Relaxed point defects in Bi2Ga4O9 (Pbam)

Each is one defect in a periodic cell, named by the atoms that it adds and removes. Nearby atoms may have rearranged, and its site needn't be the most stable one. Unless it was free, the lattice is the bulk crystal's, which may come from another functional.

One O vacancy (Bi8Ga16O35, charge +1, atomic moments summing to 0.7 μB), loosely relaxed in HSE06:
59
Lattice="7.9647 0 5.9056 -7.9647 0 5.9056 0 -8.3105 5.9056" pbc="T T T"
Ga -0.199 -0.12 1.378
O -0.183 -4.029 3.009
Ga 1.154 -2.807 2.979
O -1.056 -0.658 2.968
O 3.918 -0.04 3.294
O 1.088 -1.58 4.389
O -2.918 -2.471 4.473
Ga -0.083 -0.041 4.493
O 6.673 -0.651 5.843
Bi 1.34 -5.601 5.881
O -2.804 -4.693 5.949
O 2.75 -3.585 5.89
Bi -5.428 -1.407 5.899
Bi 2.623 -1.359 5.887
O -1.207 -0.552 5.931
Bi -1.419 -2.786 6.042
O -0.987 -6.638 7.32
O 1.067 -1.658 7.324
O 2.819 -5.853 7.393
Ga 3.885 -4.109 7.403
O 5.063 -2.52 7.41
O -3.032 -2.407 7.385
O -6.93 -1.638 7.418
Ga -4.035 -4.197 7.476
O -0.137 -3.979 8.394
O 3.936 -0.09 8.681
Ga -5.15 -6.992 8.849
Ga -1.092 -5.477 8.798
Ga 1.161 -2.778 8.798
O -1.095 -0.735 8.829
Ga 3.579 -6.632 8.871
O 4.919 -5.171 8.851
O -2.876 -4.976 8.897
O -5.108 -3.494 8.902
O 2.902 -3.404 8.886
Ga -2.814 -1.36 8.91
Ga 5.17 -1.378 8.882
O -0.162 -6.501 10.037
Ga -4.003 -4.229 10.303
Ga -0.051 -0.022 10.267
O 6.882 -6.597 10.368
O -4.984 -5.986 10.431
O 2.983 -5.843 10.432
Ga 3.924 -4.085 10.368
O -2.969 -2.508 10.371
O 0.976 -1.763 10.368
Bi 5.328 -6.857 11.848
Bi 1.321 -5.635 11.776
Bi -1.45 -2.856 11.799
O -6.878 -7.783 11.853
O 1.221 -7.776 11.856
Bi -2.69 -6.943 11.864
O -2.86 -4.739 11.866
O 2.781 -3.548 11.861
O -0.958 -6.524 13.171
O 2.978 -5.914 13.251
Ga 0.018 -8.289 13.355
Ga -1.174 -5.534 14.743
O 1.044 -7.527 14.808

One O vacancy (Bi8Ga16O35), loosely relaxed in HSE06:
59
Lattice="7.9647 0 5.9056 -7.9647 0 5.9056 0 -8.3105 5.9056" pbc="T T T"
Ga 0.029 -0.009 1.507
O 3.834 -0.033 2.89
O -0.011 -4.131 2.963
Ga 1.205 -2.808 2.957
O -1.001 -0.73 2.954
O -2.945 -2.418 4.463
O 1.077 -1.702 4.456
Bi 1.413 -5.573 5.895
O -2.795 -4.722 5.904
O 2.805 -3.599 5.909
Bi -1.41 -2.719 5.907
Bi -5.365 -1.417 5.897
Bi 2.601 -1.425 5.934
O -1.156 -0.551 5.883
O 6.791 -0.561 5.919
O -2.961 -2.417 7.337
O 5.019 -2.425 7.342
O 1.023 -1.73 7.346
O -0.961 -6.583 7.358
O 2.871 -5.9 7.395
Ga -3.971 -4.156 7.426
Ga 3.96 -4.198 7.442
O -6.894 -1.703 7.362
Ga 0 -0.001 7.433
O -3.928 -8.287 8.831
Ga -2.858 -1.307 8.849
Ga 2.432 -7.116 8.865
Ga -5.154 -6.966 8.858
Ga -1.174 -5.486 8.858
O -2.906 -4.91 8.859
O 5.048 -4.895 8.857
O 0.015 -4.15 8.857
O -5.036 -3.426 8.857
O 2.938 -3.372 8.859
Ga 1.198 -2.802 8.864
Ga 5.202 -1.351 8.854
O -1.099 -0.73 8.857
Ga 0.071 -8.295 10.28
O 2.897 -5.903 10.333
Ga -3.98 -4.162 10.29
Ga 3.967 -4.188 10.276
Ga -0.004 -0.004 10.283
O -0.956 -6.58 10.358
O 6.934 -6.585 10.371
O -4.986 -5.901 10.381
O -2.975 -2.409 10.369
O 1.025 -1.727 10.377
O -6.776 -7.754 11.808
O 1.204 -7.751 11.831
Bi -2.543 -6.891 11.791
Bi 5.409 -6.882 11.833
Bi 1.425 -5.571 11.819
O -2.802 -4.723 11.811
O 2.81 -3.592 11.809
Bi -1.425 -2.735 11.796
O 2.982 -5.892 13.246
O -1.022 -6.579 13.25
O 1.07 -7.563 14.766
Ga -1.187 -5.496 14.765

Ni in place of one Ga atom (Bi8Ga15NiO36, charge -1, atomic moments summing to 1.9 μB), loosely relaxed in r2SCAN:
60
Lattice="7.9647 0 5.9056 -7.9647 0 5.9056 0 -8.3105 5.9056" pbc="T T T"
Ga 1.172 -2.808 3.013
O -1.085 -0.789 3.041
O 0.013 -4.175 3.371
O -3.029 -2.373 4.451
O 1.063 -1.695 4.503
Bi 1.372 -5.601 5.845
Bi -1.393 -2.74 5.797
O -2.79 -4.699 5.855
O 2.807 -3.587 5.866
O 6.739 -0.553 5.862
Bi -5.421 -1.412 6.028
Bi 2.607 -1.4 5.982
O -1.185 -0.553 5.952
O -0.951 -6.446 7.335
O 2.953 -5.86 7.31
O -2.92 -2.474 7.309
O 5.019 -2.448 7.308
O -7.017 -1.867 7.338
Ni 0.001 -8.309 7.448
Ga -3.981 -4.155 7.385
Ga 3.985 -4.155 7.384
O 1.003 -1.777 7.361
O 3.943 -0.013 8.466
Ga 2.812 -6.972 8.808
Ga -5.172 -6.946 8.799
O -2.919 -4.918 8.829
O 5.058 -4.889 8.826
O -5.04 -3.388 8.831
O 2.912 -3.418 8.826
Ga -2.789 -1.364 8.798
Ga 5.157 -1.338 8.808
O 1.089 -7.52 8.944
Ga -1.168 -5.501 8.915
Ga 1.182 -2.802 8.913
O -1.049 -0.77 8.866
O -0.003 -4.14 9.271
Ga 0.004 -8.309 10.296
O -4.971 -5.919 10.345
Ga -3.979 -4.154 10.258
Ga 3.984 -4.154 10.26
O -2.986 -2.392 10.345
Ga 0.003 0 10.315
O -1.056 -6.612 10.407
O 6.914 -6.618 10.397
O 3.033 -5.935 10.355
O 1.055 -1.691 10.395
Bi 1.4 -5.566 11.699
O -6.734 -7.755 11.767
O -2.801 -4.721 11.772
O 2.796 -3.607 11.76
Bi -1.362 -2.707 11.753
O 1.189 -7.753 11.857
Bi -2.6 -6.902 11.881
Bi 5.409 -6.901 11.926
O 2.921 -5.832 13.218
Ga 0.002 -8.309 13.349
O -1.001 -6.533 13.268
O -3.947 -8.304 14.369
O 1.052 -7.538 14.77
Ga -1.177 -5.507 14.819

Ni in place of one Ga atom (Bi8Ga15NiO36, charge +1), loosely relaxed in r2SCAN:
60
Lattice="7.9647 0 5.9056 -7.9647 0 5.9056 0 -8.3105 5.9056" pbc="T T T"
Ni -0.018 -0.004 1.449
Ga 1.146 -2.784 2.887
O -1.058 -0.721 2.859
O 3.96 0 3.393
Ga -0.016 0 4.34
O 0.951 -1.773 4.438
O -2.933 -2.461 4.489
Bi -5.383 -1.419 5.803
Bi 2.564 -1.416 5.826
O -1.206 -0.553 5.843
O 6.819 -0.553 5.949
Bi 1.354 -5.509 6.024
O -2.814 -4.735 5.952
O 2.773 -3.606 5.959
Bi -1.397 -2.741 5.991
O -1.011 -6.696 7.301
O 1.005 -1.693 7.301
O -6.989 -1.62 7.303
O 2.973 -5.931 7.369
O -3.02 -2.37 7.366
O 4.955 -2.377 7.371
Ga -0.014 -0.001 7.398
Ga -3.997 -4.158 7.466
Ga 3.967 -4.157 7.469
O 0.041 -4.221 8.404
O 1.027 -7.596 8.764
Ga -1.173 -5.532 8.79
Ga 1.159 -2.813 8.784
Ga 2.787 -6.971 8.902
Ga -5.159 -6.947 8.938
O -2.912 -4.915 8.882
O 5.029 -4.927 8.889
O -5.076 -3.39 8.884
O 2.908 -3.382 8.89
Ga -2.83 -1.362 8.934
Ga 5.143 -1.339 8.904
O -1.092 -0.749 8.85
O -3.967 -8.289 9.309
O -0.981 -6.54 10.343
O 6.971 -6.534 10.34
Ga -3.994 -4.154 10.33
Ga 3.967 -4.157 10.319
O 0.966 -1.78 10.343
Ga -0.012 -0.002 10.254
O 2.897 -5.85 10.394
O -5.054 -5.844 10.433
O -2.938 -2.464 10.431
O 1.175 -7.759 11.749
Bi -2.593 -6.897 11.726
Bi 5.349 -6.9 11.696
O -6.851 -7.76 11.855
Bi 1.363 -5.572 11.9
O -2.804 -4.707 11.864
O 2.781 -3.582 11.861
Bi -1.391 -2.801 11.932
O -1.037 -6.624 13.209
O 2.988 -5.939 13.276
O -0.06 -4.099 14.305
Ga -1.187 -5.499 14.687
O 1.072 -7.571 14.755

Ni in place of one Ga atom (Bi8Ga15NiO36, charge -3, atomic moments summing to 1.9 μB), loosely relaxed in r2SCAN:
60
Lattice="7.9647 0 5.9056 -7.9647 0 5.9056 0 -8.3105 5.9056" pbc="T T T"
Ga 1.157 -2.808 3.023
O -1.091 -0.774 3.041
O -0.018 -4.139 3.499
O -3.042 -2.363 4.448
O 1.074 -1.686 4.512
Bi 1.315 -5.595 5.839
O -2.791 -4.699 5.844
Bi -1.35 -2.755 5.781
O 2.813 -3.584 5.86
O 6.753 -0.557 5.875
Bi -5.371 -1.391 6.047
Bi 2.659 -1.39 5.995
O -1.175 -0.557 5.953
O -0.91 -6.402 7.318
O 2.97 -5.87 7.291
O -2.929 -2.47 7.291
O 5.016 -2.449 7.289
O -7.033 -1.889 7.334
Ni 0.002 -8.303 7.446
Ga -3.978 -4.16 7.374
Ga 3.988 -4.157 7.372
O 0.972 -1.797 7.362
O -4.025 -0.054 8.351
O 3.95 -0.025 8.366
Ga -5.146 -6.954 8.792
Ga 2.822 -6.971 8.803
O -2.898 -4.892 8.825
O 5.078 -4.871 8.819
O 2.89 -3.45 8.824
O -5.065 -3.43 8.825
Ga -2.815 -1.362 8.789
Ga 5.153 -1.346 8.797
O 1.089 -7.511 8.946
Ga -1.147 -5.497 8.92
Ga 1.166 -2.801 8.924
O -1.084 -0.725 8.869
O -0.032 -4.111 9.387
Ga 0.005 -8.305 10.306
Ga -3.982 -4.159 10.258
Ga 3.985 -4.163 10.259
O -3.021 -2.369 10.346
O -1.054 -6.604 10.422
O 6.941 -6.6 10.419
O -4.935 -5.95 10.351
O 3.075 -5.969 10.366
O 1.044 -1.694 10.416
Bi 1.347 -5.553 11.698
Bi -1.314 -2.718 11.728
O -6.74 -7.754 11.786
O -2.806 -4.72 11.759
O 2.806 -3.608 11.753
O 1.181 -7.753 11.865
Bi -2.658 -6.912 11.887
Bi 5.367 -6.913 11.939
O 2.951 -5.855 13.192
Ga 0.001 -8.305 13.348
O -0.961 -6.5 13.257
O 1.078 -7.57 14.775
Ga -1.154 -5.499 14.824
Ga 0.004 -8.306 16.234

Ni in place of one Ga atom (Bi8Ga15NiO36, charge -2, atomic moments summing to 1.1 μB), loosely relaxed in r2SCAN:
60
Lattice="7.9647 0 5.9056 -7.9647 0 5.9056 0 -8.3105 5.9056" pbc="T T T"
O -0.972 -0.809 2.963
Ga 1.028 -3.015 3.067
O 0.027 -4.378 3.777
O -2.905 -2.387 4.42
O 1.059 -1.728 4.442
Bi 1.34 -5.506 5.862
O -2.767 -4.702 5.868
O 2.794 -3.547 5.859
Bi -1.367 -2.744 5.863
Bi 2.619 -1.377 5.896
O -1.18 -0.537 5.932
O 6.808 -0.543 5.93
Bi -5.792 -1.478 6.349
O -0.96 -6.372 7.337
O 2.98 -5.796 7.295
O -2.954 -2.442 7.305
O 5.036 -2.403 7.291
Ni 0.127 -8.245 7.395
Ga -3.989 -4.13 7.372
Ga 4.006 -4.102 7.371
O 1.047 -1.756 7.363
Ga -5.162 -6.934 8.827
Ga 2.876 -6.899 8.79
O -2.904 -4.813 8.843
O 5.095 -4.828 8.805
O -5.11 -3.362 8.788
O 2.95 -3.364 8.829
Ga -2.809 -1.306 8.772
Ga 5.242 -1.312 8.799
O -1.027 -0.817 8.833
O 1.185 -7.546 8.916
Ga -1.175 -5.461 8.928
Ga 1.215 -2.767 8.93
Ga 6.766 -5.548 8.96
O 0.094 -4.18 9.244
Ga -4.008 -4.08 10.241
Ga 0.027 -8.292 10.258
O -5.011 -5.832 10.326
Ga 4.031 -4.104 10.258
O -3.166 -2.245 10.329
O 6.781 -6.736 10.366
O -1.07 -6.621 10.374
O 3.086 -5.911 10.352
O 0.979 -1.705 10.449
O -6.726 -7.669 11.679
Bi 1.428 -5.487 11.695
O 2.832 -3.63 11.724
Bi -1.35 -2.699 11.696
O 1.19 -7.75 11.814
O -2.82 -4.699 11.754
Bi -2.611 -6.886 11.893
Bi 5.388 -6.925 11.995
O 0.549 -2.932 13.099
O 2.928 -5.828 13.231
Ga 0.025 -8.307 13.315
O -0.988 -6.517 13.278
O -3.805 -8.139 14.276
O 4.093 -8.205 14.459
O 1.069 -7.561 14.755
Ga -0.019 -8.305 16.201

Ni in place of one Ga atom (Bi8Ga15NiO36, atomic moments summing to 1 μB), loosely relaxed in r2SCAN:
60
Lattice="7.9647 0 5.9056 -7.9647 0 5.9056 0 -8.3105 5.9056" pbc="T T T"
O -1.048 -0.706 2.925
Ga 1.176 -2.828 3.025
O 0.01 -4.182 3.412
O -2.955 -2.364 4.409
O 1.04 -1.692 4.498
Bi 1.378 -5.552 5.833
O -2.796 -4.703 5.845
Bi -1.375 -2.746 5.816
O 2.8 -3.594 5.86
O -1.177 -0.555 5.928
Bi -5.39 -1.417 6.045
Bi 2.59 -1.406 5.983
O 6.821 -0.543 6.005
O -0.943 -6.424 7.342
O 2.943 -5.84 7.3
O -2.924 -2.469 7.301
O 5.041 -2.464 7.297
O -7.008 -1.882 7.346
Ni 0.009 -8.305 7.426
Ga -3.975 -4.152 7.389
Ga 3.991 -4.153 7.386
O 0.992 -1.769 7.371
O -3.99 -0.026 8.429
O 1.061 -7.591 8.829
Ga 2.806 -6.978 8.765
Ga -5.154 -6.948 8.793
O -2.915 -4.913 8.836
O 5.055 -4.915 8.824
O -5.034 -3.391 8.838
O 2.927 -3.39 8.825
Ga -2.796 -1.358 8.792
Ga 5.175 -1.328 8.763
Ga -1.161 -5.48 8.927
Ga 1.189 -2.786 8.932
O -1.058 -0.753 8.888
O 0.005 -4.125 9.309
Ga 3.993 -4.15 10.244
Ga 0.008 -8.308 10.298
O 2.974 -5.943 10.318
Ga -3.973 -4.151 10.261
O -1.022 -6.611 10.403
O 6.919 -6.639 10.414
O -4.97 -5.941 10.358
O -2.975 -2.362 10.359
O 1.061 -1.665 10.415
Bi 1.388 -5.553 11.722
Bi -1.354 -2.755 11.739
O 1.193 -7.749 11.834
O -2.783 -4.71 11.765
O 2.814 -3.6 11.75
O -6.804 -7.758 11.909
Bi -2.576 -6.894 11.879
Bi 5.401 -6.882 11.941
O 2.94 -5.834 13.209
O -0.982 -6.537 13.275
Ga 0.007 -8.306 13.358
O 3.984 -8.298 14.336
O 1.07 -7.546 14.792
Ga -1.172 -5.518 14.836
Ga 0.01 -8.307 16.231

Ni in place of one Ga atom (Bi8Ga15NiO36, charge +3, atomic moments summing to 3.8 μB), loosely relaxed in r2SCAN:
60
Lattice="7.9647 0 5.9056 -7.9647 0 5.9056 0 -8.3105 5.9056" pbc="T T T"
Ga 0.022 -0.018 1.577
Ga 1.143 -2.817 3.045
O -1.056 -0.746 2.998
O -0.124 -4.053 3.498
O -3.046 -2.357 4.417
O 1.063 -1.682 4.534
Bi 1.406 -5.609 5.795
Bi -1.414 -2.737 5.775
O -2.772 -4.693 5.859
O 2.79 -3.617 5.864
Bi 2.618 -1.435 6.005
O -1.188 -0.524 5.966
O 6.766 -0.535 5.962
Bi -5.311 -1.428 6.083
O 2.939 -5.843 7.295
O 4.982 -2.454 7.284
O -3.012 -2.432 7.256
O -0.946 -6.514 7.365
Ga -3.983 -4.161 7.398
Ga 3.991 -4.177 7.367
O -6.982 -1.804 7.377
O 1.002 -1.808 7.417
O -4.043 -0.045 8.281
O 4.007 -0.002 8.311
Ga -5.13 -6.993 8.781
Ga 2.817 -6.977 8.772
O -2.881 -4.853 8.832
O 5.022 -4.9 8.821
O -5.107 -3.48 8.827
O 2.855 -3.426 8.837
Ga -2.826 -1.333 8.759
Ga 5.175 -1.329 8.773
O 1.076 -7.55 8.896
Ga -1.179 -5.524 8.92
Ga 6.774 -5.463 8.949
Ni 1.162 -2.8 8.943
O -1.083 -0.749 8.899
O -0.017 -4.105 9.265
Ga -4.005 -4.166 10.239
Ga 0.025 -8.308 10.334
O 3.034 -5.968 10.343
Ga 3.99 -4.175 10.268
O -3.087 -2.313 10.343
O -1.001 -6.587 10.432
O 6.93 -6.606 10.422
O -4.911 -5.994 10.356
O 1.094 -1.708 10.386
Bi 1.425 -5.599 11.731
Bi -1.447 -2.72 11.687
O -2.787 -4.685 11.75
O 2.8 -3.621 11.764
O -6.769 -7.804 11.854
O 1.205 -7.787 11.894
Bi -2.548 -6.866 11.908
Bi 5.395 -6.877 11.926
O 2.986 -5.878 13.192
O -0.95 -6.484 13.297
Ga -0.014 -8.287 13.393
O 1.089 -7.589 14.811
Ga -0.015 -8.297 16.236

Ni in place of one Ga atom (Bi8Ga15NiO36, charge +2, atomic moments summing to 4.6 μB), loosely relaxed in r2SCAN:
60
Lattice="7.9647 0 5.9056 -7.9647 0 5.9056 0 -8.3105 5.9056" pbc="T T T"
Ga 0.014 -0.017 1.567
Ga 1.156 -2.814 3.039
O -1.044 -0.772 2.998
O -0.091 -4.081 3.464
O -3.039 -2.363 4.423
O 1.073 -1.685 4.531
Bi 1.392 -5.585 5.806
Bi -1.414 -2.742 5.782
O -2.779 -4.704 5.862
O 2.797 -3.6 5.869
Bi 2.629 -1.421 5.996
O 6.783 -0.551 5.954
O -1.165 -0.543 5.959
Bi -5.315 -1.42 6.076
O 2.922 -5.823 7.315
O 4.994 -2.455 7.29
O -2.996 -2.433 7.261
O -0.973 -6.544 7.369
Ga -3.986 -4.158 7.394
Ga 3.991 -4.178 7.364
O -6.978 -1.804 7.369
O 1.024 -1.795 7.42
O -4.037 -0.036 8.322
Ga -5.135 -6.98 8.792
Ga 2.81 -6.965 8.782
O -2.887 -4.853 8.832
O 5.025 -4.892 8.824
O -5.081 -3.433 8.827
O 2.857 -3.42 8.835
Ga -2.823 -1.337 8.766
Ga 5.18 -1.33 8.781
O 1.076 -7.563 8.889
Ga -1.195 -5.546 8.917
Ga 6.774 -5.477 8.943
Ni 1.162 -2.802 8.942
O -1.076 -0.763 8.893
O -0.028 -4.107 9.211
Ga -4.01 -4.163 10.243
Ga 0.026 -8.308 10.334
O -4.945 -5.954 10.345
O 3.008 -5.94 10.339
Ga 3.987 -4.178 10.277
O -1.005 -6.602 10.424
O 6.925 -6.618 10.41
O -3.068 -2.316 10.354
O 1.094 -1.713 10.389
Bi 1.409 -5.576 11.743
O -2.791 -4.692 11.75
Bi -1.431 -2.73 11.694
O -6.765 -7.79 11.85
O 2.806 -3.603 11.767
O 1.213 -7.774 11.888
Bi -2.563 -6.893 11.894
Bi 5.375 -6.904 11.903
O 2.962 -5.856 13.214
O -0.965 -6.507 13.296
Ga -0.015 -8.29 13.383
O 4.013 -8.304 14.273
O 1.09 -7.604 14.806
Ga -0.017 -8.296 16.236

Zn in place of one Ga atom (Bi8Ga15O36Zn, charge -1), loosely relaxed in r2SCAN:
60
Lattice="7.9647 0 5.9056 -7.9647 0 5.9056 0 -8.3105 5.9056" pbc="T T T"
Ga 1.179 -2.813 3.013
O -1.069 -0.845 3.066
O 0.02 -4.174 3.387
Ga 0.003 0.001 4.403
O -3.048 -2.368 4.456
O 1.092 -1.677 4.488
Bi 1.38 -5.602 5.839
O -2.79 -4.692 5.849
Bi -1.4 -2.738 5.786
O 6.725 -0.551 5.85
O 2.805 -3.589 5.866
Bi -5.405 -1.417 6.012
Bi 2.611 -1.408 5.986
O -1.185 -0.551 5.955
O -0.967 -6.413 7.322
O 2.958 -5.862 7.31
O -2.919 -2.474 7.306
O 5.012 -2.446 7.307
O -6.995 -1.895 7.325
Ga -3.981 -4.155 7.385
Ga 3.985 -4.154 7.383
O 0.996 -1.787 7.359
Ga 0.002 0.001 7.444
Zn 0.003 -8.307 7.477
O -3.994 -0.028 8.472
Ga 2.813 -6.965 8.812
Ga -5.165 -6.946 8.798
O -2.924 -4.914 8.829
O 5.065 -4.881 8.824
O -5.038 -3.397 8.831
O 2.903 -3.429 8.825
Ga -2.796 -1.365 8.797
Ga 5.158 -1.344 8.811
Ga -1.176 -5.496 8.917
Ga 1.174 -2.808 8.914
O -1.061 -0.754 8.863
O 1.073 -7.458 8.972
O -0.022 -4.132 9.292
O -4.967 -5.92 10.344
Ga -3.98 -4.155 10.259
Ga 3.984 -4.154 10.258
O -2.991 -2.392 10.342
O -1.085 -6.63 10.393
O 6.924 -6.613 10.394
O 3.056 -5.943 10.364
O 1.046 -1.695 10.395
Bi 1.406 -5.57 11.689
Bi -1.371 -2.708 11.745
O -6.72 -7.757 11.756
O -2.799 -4.72 11.771
O 2.796 -3.615 11.755
O 1.19 -7.758 11.862
Bi -2.604 -6.897 11.886
Bi 5.406 -6.893 11.912
O 2.922 -5.835 13.214
O -0.993 -6.524 13.264
O 3.988 -8.293 14.377
O 1.063 -7.552 14.767
Ga -1.171 -5.501 14.818
Ga 0.003 -8.31 16.221

Zn in place of one Ga atom (Bi8Ga15O36Zn, charge +1), loosely relaxed in r2SCAN:
60
Lattice="7.9647 0 5.9056 -7.9647 0 5.9056 0 -8.3105 5.9056" pbc="T T T"
Ga 1.194 -2.792 2.901
O -1.067 -0.7 2.929
O -3.12 -2.32 4.442
O 0.945 -1.765 4.431
Bi 2.529 -1.435 5.826
O -2.824 -4.685 5.907
Bi -1.455 -2.683 5.862
Bi -5.403 -1.381 5.922
O -1.24 -0.544 5.882
O 6.734 -0.527 5.874
O 2.823 -3.603 5.955
Bi 1.431 -5.512 6.126
O 0.888 -1.736 7.134
O -1.148 -6.636 7.281
Ga 0.002 -8.262 7.392
O 3.127 -5.991 7.352
Ga 4.044 -4.178 7.421
Ga -4.017 -4.122 7.431
O -2.978 -2.375 7.352
O 4.876 -2.334 7.376
O -6.928 -1.64 7.365
Ga 0.013 -0.002 7.38
Ga -2.087 -6.468 8.825
O 1.487 -4.33 8.787
O 2.787 -3.585 8.843
O -3.571 -7.808 8.863
O 1.074 -7.532 8.861
Ga 2.819 -6.959 8.93
Ga -5.219 -6.816 8.88
O -2.973 -4.897 8.856
O 5.103 -4.8 8.901
O -5.017 -3.314 8.895
Zn 0.85 -2.497 8.853
Ga -2.774 -1.362 8.915
Ga 5.159 -1.257 8.857
O -0.986 -0.846 8.855
O 4.153 -8.195 9.201
Ga -0.004 -8.285 10.291
O 7.029 -6.52 10.316
Ga 3.976 -4.158 10.341
Ga -3.979 -4.149 10.326
O -1.168 -6.645 10.392
O 3.045 -5.898 10.448
O -5.083 -5.817 10.425
O -2.908 -2.478 10.399
O 0.911 -1.719 10.558
Bi 5.328 -6.917 11.564
Bi 1.357 -5.494 11.74
O -6.795 -7.683 11.825
O 1.155 -7.699 11.768
O 2.771 -3.555 11.818
O -2.769 -4.732 11.86
Bi -1.383 -2.696 11.916
Bi -2.649 -6.944 11.951
O -1.017 -6.634 13.287
O 2.857 -5.8 13.252
O 0.044 -4.14 14.306
O 1.186 -7.742 14.749
Ga -1.139 -5.446 14.714
Ga 0.025 -8.286 16.213

Zn in place of one Ga atom (Bi8Ga15O36Zn, charge +3), loosely relaxed in r2SCAN:
60
Lattice="7.9647 0 5.9056 -7.9647 0 5.9056 0 -8.3105 5.9056" pbc="T T T"
Ga 0.007 -0.008 1.549
O -0.988 -0.744 3.036
Ga 1.149 -2.756 3.091
O 3.895 -0.117 3.424
O -0.235 -3.845 3.666
O -3.114 -2.248 4.424
O 1.196 -1.596 4.526
Bi 3.051 -1.32 5.498
Bi -1.533 -2.676 5.735
O -2.684 -4.598 5.838
O 2.861 -3.496 5.881
O 6.723 -0.544 5.875
Bi 1.402 -5.579 5.982
Bi -5.451 -1.444 6.004
O -1.041 -0.594 5.988
O 0.311 -3.124 6.851
O -1.104 -6.665 7.324
O -2.992 -2.361 7.312
O 4.995 -2.314 7.326
O 3.055 -5.915 7.363
Ga -3.982 -4.112 7.435
Ga 3.969 -4.071 7.421
O -7.047 -1.822 7.395
O 0.202 -4.051 7.891
O -3.453 -7.794 8.783
Ga -5.119 -6.913 8.847
O 5.065 -4.874 8.849
O 2.956 -3.333 8.841
Ga -2.74 -1.341 8.841
Ga 5.222 -1.237 8.806
O -1.006 -0.704 8.797
O 1.068 -7.508 8.87
Ga 2.81 -6.947 8.896
Ga -2.019 -6.416 8.884
O -2.907 -4.835 8.856
O -5.1 -3.413 8.874
Ga 6.822 -5.338 8.992
Zn 1.164 -2.899 9.093
Ga 3.963 -4.124 10.249
O 7.111 -6.584 10.345
Ga -4.015 -4.2 10.296
Ga 0.057 -0.048 10.311
Ga 0.099 -8.273 10.361
O -4.969 -5.933 10.415
O 2.998 -5.844 10.382
O -3.002 -2.391 10.383
O -1.132 -6.648 10.47
O 0.864 -1.821 10.567
Bi 5.449 -6.888 11.64
Bi 1.429 -5.531 11.795
O -2.798 -4.684 11.84
O 2.838 -3.608 11.806
Bi -1.363 -2.706 11.839
O -6.796 -7.787 11.858
O 1.249 -7.714 11.894
Bi -2.58 -6.787 12.071
O -0.826 -6.358 13.339
O 2.954 -5.829 13.25
Ga 0.026 -8.111 13.351
O 1.309 -7.918 14.75

Zn in place of one Ga atom (Bi8Ga15O36Zn, atomic moments summing to 0.9 μB), loosely relaxed in r2SCAN:
60
Lattice="7.9647 0 5.9056 -7.9647 0 5.9056 0 -8.3105 5.9056" pbc="T T T"
Zn -0.004 -0.014 1.546
Ga 1.169 -2.84 3.026
O -1.077 -0.79 3.003
O 0.008 -4.2 3.417
O -3.007 -2.383 4.434
Ga -0.007 -0.012 4.415
O 1.046 -1.698 4.496
Bi 1.365 -5.564 5.825
O -2.812 -4.711 5.843
Bi -1.395 -2.759 5.809
O 2.787 -3.614 5.859
O -1.195 -0.567 5.943
O 6.767 -0.562 5.94
Bi -5.411 -1.454 6.028
Bi 2.587 -1.419 5.984
O -0.973 -6.4 7.326
O 2.931 -5.855 7.3
O -2.942 -2.484 7.3
O 5.024 -2.481 7.299
O -7.007 -1.938 7.329
Ga -3.988 -4.167 7.393
Ga 3.977 -4.167 7.386
O 0.977 -1.795 7.365
Ga -0.009 -0.013 7.452
O -4.003 -0.037 8.435
O 3.97 -0.011 8.438
Ga -5.167 -6.967 8.793
Ga 2.811 -6.978 8.779
O -2.929 -4.923 8.838
O 5.045 -4.925 8.822
O -5.045 -3.411 8.84
O 2.905 -3.414 8.824
Ga -2.811 -1.373 8.792
Ga 5.142 -1.364 8.782
O 1.061 -7.54 8.906
Ga -1.178 -5.494 8.926
Ga 1.167 -2.809 8.928
O -1.074 -0.77 8.88
O -0.018 -4.14 9.329
Ga 3.976 -4.168 10.243
O 2.998 -5.961 10.34
Ga -3.986 -4.166 10.259
Ga -0.004 -0.01 10.311
O -1.058 -6.634 10.4
O 6.91 -6.645 10.404
O -4.982 -5.952 10.352
O -2.99 -2.384 10.353
O 1.039 -1.689 10.406
Bi 1.39 -5.579 11.715
O 2.799 -3.626 11.749
Bi -1.376 -2.77 11.734
O -6.777 -7.771 11.841
O -2.797 -4.722 11.765
O 1.179 -7.769 11.85
Bi -2.601 -6.914 11.882
Bi 5.397 -6.88 11.926
O 2.934 -5.854 13.209
O -0.994 -6.544 13.267
O 1.057 -7.563 14.78
Ga -1.182 -5.528 14.828

Zn in place of one Ga atom (Bi8Ga15O36Zn, charge +2, atomic moments summing to 0.8 μB), loosely relaxed in r2SCAN:
60
Lattice="7.9647 0 5.9056 -7.9647 0 5.9056 0 -8.3105 5.9056" pbc="T T T"
Ga -0.013 -0.032 1.552
Ga 1.12 -2.823 3.029
O -1.012 -0.826 3.022
O 3.983 -0.026 3.348
O -0.118 -4.115 3.354
Ga 0.089 -0.013 4.407
O -3.081 -2.459 4.463
O 1.131 -1.707 4.537
Bi 2.964 -1.391 5.603
O 2.829 -3.544 5.843
Bi 1.324 -5.544 5.938
O -2.746 -4.747 5.945
Bi -1.419 -2.782 5.897
Bi -5.448 -1.452 5.923
O 6.711 -0.568 5.904
O -1.136 -0.518 5.911
O -1.07 -6.696 7.325
O 2.95 -5.854 7.341
Ga 4.016 -4.189 7.308
O -3.02 -2.399 7.308
O 4.946 -2.371 7.353
O -7.023 -1.807 7.371
Ga -4.001 -4.16 7.45
O -0.22 -4.11 8.049
O 2.177 -2.099 8.022
O 2.667 -3.229 8.544
Ga -1.209 -5.497 8.727
O -0.949 -0.93 8.734
O 1.106 -7.588 8.846
Ga 2.826 -6.948 8.849
O -5.085 -3.389 8.849
Ga -2.79 -1.356 8.82
Ga -5.154 -6.976 8.882
Ga 6.695 -5.467 8.889
O -2.952 -4.927 8.863
O 4.944 -4.832 8.852
Ga 5.183 -1.328 8.907
Zn 0.34 -2.626 8.961
O -3.791 -8.148 9.192
O 6.84 -6.693 10.296
O -0.92 -6.485 10.308
O 2.892 -5.777 10.307
Ga -4.033 -4.205 10.256
O -5.062 -5.884 10.394
Ga 4.059 -4.218 10.411
O -2.998 -2.393 10.382
O 0.836 -1.766 10.549
Bi -2.602 -6.897 11.569
O -6.825 -7.737 11.834
Bi 5.334 -6.997 11.812
Bi 1.402 -5.567 11.831
O -2.8 -4.714 11.754
O 2.801 -3.63 11.8
O 1.23 -7.769 11.877
Bi -1.394 -2.711 11.882
O -1.11 -6.478 13.234
Ga -0.097 -8.064 13.297
O 2.964 -5.907 13.253
O 1.089 -7.675 14.741
Ga 0.009 -8.306 16.224
